Relaxed structures: Pm-3m CoAl(100) on Fm-3m MgO(100)

10 cells of CoAl(100) on 9 of MgO(100), with [03-1] along [011]; the film is strained by −0.3% and −0.3% in the plane and +0.4% along its normal. The learned potential PET-MAD placed the film on the substrate, for up to three pairs of terminations. DFT then relaxed up to 6 Å on each side of the interface, with the rest of the substrate held and the rest of the film rigid, and the same atoms of each slab alone.

The strained slab of Pm-3m CoAl(100) alone (50 Al and 50 Co atoms), relaxed in r2SCAN+rVV10:
100
Lattice="8.8772 0 0 0 8.8772 0 0 0 25.6" pbc="T T F"
Co 7.695 0.593 6.548
Co 1.486 1.481 6.549
Co 0.595 4.136 6.549
Co 3.266 5.024 6.549
Co 5.927 5.91 6.548
Co 8.587 6.803 6.549
Co 2.373 7.694 6.549
Co 5.032 8.584 6.548
Co 4.147 2.368 6.55
Co 6.813 3.252 6.551
Al 3.259 0.591 7.811
Al 5.923 1.477 7.813
Al 8.587 2.364 7.813
Al 2.372 3.254 7.813
Al 5.037 4.141 7.814
Al 7.701 5.028 7.812
Al 1.486 5.915 7.807
Al 4.149 6.804 7.808
Al 6.81 7.692 7.808
Al 0.596 8.58 7.808
Co 7.699 0.589 9.275
Co 1.485 1.477 9.275
Co 4.148 2.365 9.276
Co 6.812 3.252 9.276
Co 0.598 4.141 9.275
Co 3.261 5.028 9.275
Co 5.924 5.916 9.275
Co 8.587 6.804 9.274
Co 2.373 7.691 9.274
Co 5.036 8.578 9.274
Al 3.261 0.589 10.661
Al 5.924 1.477 10.661
Al 8.587 2.365 10.661
Al 2.373 3.253 10.661
Al 5.036 4.141 10.661
Al 7.699 5.028 10.661
Al 1.485 5.916 10.66
Al 4.148 6.803 10.66
Al 6.812 7.691 10.66
Al 0.598 8.579 10.66
Co 7.7 0.589 12.083
Co 1.486 1.477 12.083
Co 4.149 2.365 12.083
Co 6.812 3.252 12.083
Co 0.598 4.14 12.083
Co 3.261 5.028 12.083
Co 5.924 5.915 12.083
Co 8.587 6.803 12.083
Co 2.373 7.691 12.083
Co 5.036 8.579 12.083
Al 3.261 0.589 13.496
Al 5.924 1.477 13.496
Al 8.587 2.365 13.496
Al 2.373 3.252 13.496
Al 5.036 4.14 13.496
Al 7.7 5.028 13.496
Al 1.486 5.915 13.496
Al 4.149 6.803 13.496
Al 6.812 7.691 13.496
Al 0.598 8.579 13.496
Co 7.701 0.589 14.9
Co 1.486 1.477 14.9
Co 4.15 2.365 14.9
Co 6.813 3.253 14.9
Co 0.599 4.14 14.9
Co 3.262 5.028 14.9
Co 5.925 5.916 14.9
Co 8.588 6.804 14.9
Co 2.374 7.691 14.9
Co 5.037 8.579 14.9
Al 3.26 0.59 16.295
Al 5.923 1.477 16.295
Al 8.586 2.365 16.295
Al 2.372 3.253 16.295
Al 5.036 4.141 16.295
Al 7.699 5.028 16.295
Al 1.485 5.916 16.295
Al 4.148 6.804 16.295
Al 6.811 7.691 16.295
Al 0.597 8.579 16.295
Co 7.699 0.59 17.751
Co 1.485 1.477 17.751
Co 4.148 2.365 17.751
Co 6.811 3.253 17.751
Co 0.597 4.141 17.751
Co 3.26 5.028 17.751
Co 5.923 5.916 17.751
Co 8.586 6.804 17.751
Co 2.372 7.691 17.751
Co 5.035 8.579 17.751
Al 3.258 0.592 19.08
Al 5.921 1.48 19.08
Al 8.584 2.367 19.08
Al 2.37 3.255 19.08
Al 5.033 4.143 19.08
Al 7.697 5.03 19.08
Al 1.482 5.918 19.08
Al 4.146 6.806 19.08
Al 6.809 7.694 19.08
Al 0.595 8.581 19.08

The interface (50 Al, 50 Co, 81 Mg and 81 O atoms), relaxed in r2SCAN+rVV10:
262
Lattice="8.8772 0 0 0 8.8772 0 0 0 46.08" pbc="T T F"
Mg 2.956 0 6.983
Mg 5.915 0 6.983
Mg 8.875 0 6.983
O 1.477 1.479 6.967
O 4.436 1.479 6.967
O 7.396 1.479 6.967
Mg 2.956 2.959 6.983
Mg 5.915 2.959 6.983
Mg 8.875 2.959 6.983
O 1.477 4.438 6.967
O 4.436 4.438 6.967
O 7.396 4.438 6.967
Mg 2.956 5.918 6.983
Mg 5.915 5.918 6.983
Mg 8.875 5.918 6.983
O 1.477 7.397 6.967
O 4.436 7.397 6.967
O 7.396 7.397 6.967
O 2.956 -0.001 9.09
O 5.915 -0.001 9.09
O 8.874 -0.001 9.09
Mg 1.477 1.479 9.071
Mg 4.436 1.479 9.071
Mg 7.395 1.479 9.071
O 2.956 2.958 9.09
O 5.915 2.958 9.09
O 8.874 2.958 9.09
Mg 1.477 4.439 9.071
Mg 4.436 4.439 9.071
Mg 7.395 4.439 9.071
O 2.956 5.918 9.09
O 5.915 5.918 9.09
O 8.874 5.918 9.09
Mg 1.477 7.397 9.071
Mg 4.436 7.397 9.071
Mg 7.395 7.397 9.071
Mg 2.957 0 11.165
Mg 5.916 0 11.165
Mg 8.875 0 11.165
O 1.478 1.479 11.183
O 4.437 1.479 11.183
O 7.396 1.479 11.183
Mg 2.957 2.959 11.165
Mg 5.916 2.959 11.165
Mg 8.875 2.959 11.165
O 1.478 4.438 11.183
O 4.437 4.438 11.183
O 7.396 4.438 11.183
Mg 2.957 5.918 11.165
Mg 5.916 5.918 11.165
Mg 8.875 5.918 11.165
O 1.478 7.397 11.183
O 4.437 7.397 11.183
O 7.396 7.397 11.183
O 0 0 13.266
O 2.959 0 13.266
O 5.918 0 13.266
Mg 1.48 1.48 13.266
Mg 4.439 1.48 13.266
Mg 7.398 1.48 13.266
O 0 2.959 13.266
O 2.959 2.959 13.266
O 5.918 2.959 13.266
Mg 1.48 4.439 13.266
Mg 4.439 4.439 13.266
Mg 7.398 4.439 13.266
O 0 5.918 13.266
O 2.959 5.918 13.266
O 5.918 5.918 13.266
Mg 1.48 7.398 13.266
Mg 4.439 7.398 13.266
Mg 7.398 7.398 13.266
Mg 0 0 15.358
Mg 2.959 0 15.358
Mg 5.918 0 15.358
O 1.48 1.48 15.358
O 4.439 1.48 15.358
O 7.398 1.48 15.358
Mg 0 2.959 15.358
Mg 2.959 2.959 15.358
Mg 5.918 2.959 15.358
O 1.48 4.439 15.358
O 4.439 4.439 15.358
O 7.398 4.439 15.358
Mg 0 5.918 15.358
Mg 2.959 5.918 15.358
Mg 5.918 5.918 15.358
O 1.48 7.398 15.358
O 4.439 7.398 15.358
O 7.398 7.398 15.358
O 0 0 17.45
O 2.959 0 17.45
O 5.918 0 17.45
Mg 1.48 1.48 17.45
Mg 4.439 1.48 17.45
Mg 7.398 1.48 17.45
O 0 2.959 17.45
O 2.959 2.959 17.45
O 5.918 2.959 17.45
Mg 1.48 4.439 17.45
Mg 4.439 4.439 17.45
Mg 7.398 4.439 17.45
O 0 5.918 17.45
O 2.959 5.918 17.45
O 5.918 5.918 17.45
Mg 1.48 7.398 17.45
Mg 4.439 7.398 17.45
Mg 7.398 7.398 17.45
O 1.481 1.489 19.549
Mg 0.004 2.96 19.549
Mg 2.958 2.956 19.548
Mg 5.92 2.95 19.535
O 4.449 4.436 19.534
O 7.387 4.441 19.534
Mg 0.001 5.921 19.548
Mg 2.954 5.917 19.549
Mg 5.916 5.927 19.535
O 1.477 7.388 19.549
Mg 5.918 0 19.562
Mg 8.87 0.003 19.556
O 4.447 1.49 19.554
O 7.391 1.494 19.554
O 1.479 4.438 19.552
O 4.444 7.383 19.554
O 7.388 7.387 19.553
Mg 2.966 8.875 19.556
O 5.918 0 21.64
O 8.867 0.009 21.612
Mg 1.486 1.473 21.639
Mg 4.439 4.432 21.568
Mg 7.396 4.445 21.568
Mg 1.473 7.403 21.639
O 2.969 8.868 21.612
Mg 4.447 1.468 21.67
Mg 7.405 1.491 21.673
O 2.999 2.983 21.662
O 5.925 3.021 21.73
O 8.851 3.001 21.663
Mg 1.479 4.438 21.673
O 2.983 5.875 21.663
O 5.91 5.856 21.729
O 8.836 5.893 21.661
Mg 4.43 7.386 21.672
Mg 7.389 7.409 21.669
O 1.503 1.471 23.645
O 1.455 7.405 23.644
O 4.456 1.458 23.714
O 7.435 1.537 23.721
O 1.477 4.438 23.72
O 4.4 7.34 23.719
O 7.38 7.419 23.712
Mg 0.015 0.028 23.752
Mg 5.918 0 23.791
Mg 0.09 2.931 23.825
Mg 2.949 2.878 23.793
Mg 2.868 5.945 23.825
Mg 0.007 5.999 23.793
Mg 2.944 8.847 23.752
Mg 5.943 2.876 23.89
Mg 5.892 6.003 23.888
O 4.459 4.298 24.384
O 7.369 4.578 24.384
Al 4.486 4.09 26.308
Al 7.335 4.785 26.308
Al 5.455 1.248 26.628
Al 6.361 7.625 26.629
Al 2.748 0.44 26.719
Al 8.166 2.097 26.672
Al 1.831 3.051 26.683
Al 1.109 5.824 26.685
Al 3.65 6.776 26.673
Al 0.192 8.43 26.72
Co 6.323 3.134 27.794
Co 5.494 5.739 27.797
Co 3.694 2.26 27.933
Co 8.122 6.612 27.936
Co 0.11 4 27.96
Co 2.83 4.873 27.96
Co 7.253 0.424 28.083
Co 1.022 1.312 28.149
Co 4.564 8.448 28.084
Co 1.917 7.561 28.152
Al 4.598 4.005 29.401
Al 7.219 4.867 29.402
Al 2.818 0.465 29.52
Al 5.467 1.359 29.453
Al 8.102 2.239 29.47
Al 1.915 3.123 29.472
Al 1.024 5.749 29.473
Al 3.715 6.634 29.471
Al 6.35 7.514 29.454
Al 0.12 8.408 29.52
Co 7.229 0.444 30.901
Co 1.022 1.34 30.915
Co 3.701 2.238 30.883
Co 6.344 3.117 30.876
Co 0.126 3.996 30.886
Co 2.813 4.876 30.886
Co 5.472 5.755 30.876
Co 8.115 6.635 30.883
Co 1.917 7.533 30.916
Co 4.587 8.429 30.902
Al 2.801 0.441 32.307
Al 5.464 1.329 32.307
Al 8.127 2.217 32.307
Al 1.913 3.105 32.307
Al 4.577 3.992 32.307
Al 7.24 4.88 32.307
Al 1.026 5.768 32.307
Al 3.689 6.656 32.307
Al 6.352 7.543 32.307
Al 0.138 8.431 32.307
Co 7.24 0.441 33.721
Co 1.026 1.329 33.721
Co 3.689 2.217 33.721
Co 6.352 3.105 33.721
Co 0.138 3.992 33.721
Co 2.801 4.88 33.721
Co 5.464 5.768 33.721
Co 8.127 6.656 33.721
Co 1.913 7.543 33.721
Co 4.577 8.431 33.721
Al 2.8 0.443 35.122
Al 5.463 1.33 35.122
Al 8.126 2.218 35.122
Al 1.912 3.106 35.122
Al 4.575 3.994 35.122
Al 7.239 4.881 35.122
Al 1.024 5.769 35.122
Al 3.688 6.657 35.122
Al 6.351 7.544 35.122
Al 0.137 8.432 35.122
Co 7.239 0.443 36.51
Co 1.026 1.33 36.51
Co 3.689 2.218 36.51
Co 6.352 3.106 36.51
Co 0.138 3.994 36.51
Co 2.801 4.881 36.51
Co 5.464 5.769 36.51
Co 8.127 6.657 36.51
Co 1.913 7.544 36.51
Co 4.576 8.432 36.51
Al 2.8 0.444 37.957
Al 5.463 1.332 37.957
Al 8.126 2.219 37.957
Al 1.912 3.107 37.957
Al 4.575 3.995 37.957
Al 7.238 4.882 37.957
Al 1.024 5.77 37.957
Al 3.687 6.658 37.957
Al 6.351 7.546 37.957
Al 0.137 8.433 37.957
Co 7.239 0.443 39.225
Co 1.024 1.331 39.225
Co 3.688 2.219 39.225
Co 6.351 3.107 39.225
Co 0.137 3.994 39.225
Co 2.8 4.882 39.225
Co 5.463 5.77 39.225
Co 8.126 6.657 39.225
Co 1.912 7.545 39.225
Co 4.575 8.433 39.225

The strained slab of Pm-3m CoAl(100) alone (50 Al and 50 Co atoms), relaxed in r2SCAN+rVV10:
100
Lattice="8.8772 0 0 0 8.8772 0 0 0 25.6" pbc="T T F"
Al 2.798 0.44 6.447
Al 5.461 1.328 6.447
Al 8.124 2.216 6.447
Al 1.91 3.103 6.447
Al 4.573 3.991 6.448
Al 7.236 4.879 6.448
Al 1.022 5.766 6.447
Al 3.685 6.654 6.447
Al 6.349 7.542 6.447
Al 0.135 8.43 6.447
Co 7.236 0.44 7.802
Co 1.022 1.328 7.802
Co 3.685 2.216 7.801
Co 6.349 3.103 7.801
Co 0.135 3.991 7.801
Co 2.798 4.879 7.801
Co 5.461 5.766 7.801
Co 8.124 6.654 7.801
Co 1.91 7.542 7.802
Co 4.573 8.43 7.802
Al 2.798 0.44 9.293
Al 5.461 1.328 9.293
Al 8.124 2.216 9.293
Al 1.91 3.103 9.293
Al 4.573 3.991 9.293
Al 7.236 4.879 9.293
Al 1.022 5.766 9.293
Al 3.685 6.654 9.293
Al 6.349 7.542 9.293
Al 0.135 8.43 9.293
Co 7.236 0.44 10.719
Co 1.022 1.328 10.719
Co 3.685 2.216 10.719
Co 6.349 3.103 10.719
Co 0.135 3.991 10.719
Co 2.798 4.879 10.719
Co 5.461 5.766 10.719
Co 8.124 6.654 10.719
Co 1.91 7.542 10.719
Co 4.573 8.43 10.719
Al 2.798 0.44 12.133
Al 5.461 1.328 12.133
Al 8.124 2.216 12.133
Al 1.91 3.103 12.133
Al 4.573 3.991 12.133
Al 7.236 4.879 12.133
Al 1.022 5.766 12.133
Al 3.685 6.654 12.133
Al 6.349 7.542 12.133
Al 0.135 8.43 12.133
Co 7.236 0.44 13.547
Co 1.022 1.328 13.547
Co 3.685 2.216 13.547
Co 6.349 3.103 13.547
Co 0.135 3.991 13.547
Co 2.798 4.879 13.547
Co 5.461 5.766 13.547
Co 8.124 6.654 13.547
Co 1.91 7.542 13.547
Co 4.573 8.43 13.547
Al 2.797 0.441 14.948
Al 5.46 1.329 14.948
Al 8.123 2.217 14.948
Al 1.909 3.104 14.948
Al 4.572 3.992 14.948
Al 7.235 4.88 14.948
Al 1.021 5.768 14.948
Al 3.684 6.655 14.948
Al 6.348 7.543 14.948
Al 0.134 8.431 14.948
Co 7.236 0.441 16.336
Co 1.022 1.329 16.336
Co 3.685 2.217 16.336
Co 6.348 3.104 16.336
Co 0.134 3.992 16.336
Co 2.798 4.88 16.336
Co 5.461 5.768 16.336
Co 8.124 6.655 16.336
Co 1.91 7.543 16.336
Co 4.573 8.431 16.336
Al 2.796 0.442 17.784
Al 5.46 1.33 17.784
Al 8.123 2.218 17.784
Al 1.909 3.106 17.784
Al 4.572 3.993 17.784
Al 7.235 4.881 17.784
Al 1.021 5.769 17.784
Al 3.684 6.656 17.784
Al 6.347 7.544 17.784
Al 0.133 8.432 17.784
Co 7.235 0.442 19.051
Co 1.021 1.33 19.051
Co 3.684 2.217 19.051
Co 6.347 3.105 19.051
Co 0.133 3.993 19.051
Co 2.797 4.881 19.051
Co 5.46 5.768 19.051
Co 8.123 6.656 19.051
Co 1.909 7.544 19.051
Co 4.572 8.431 19.051
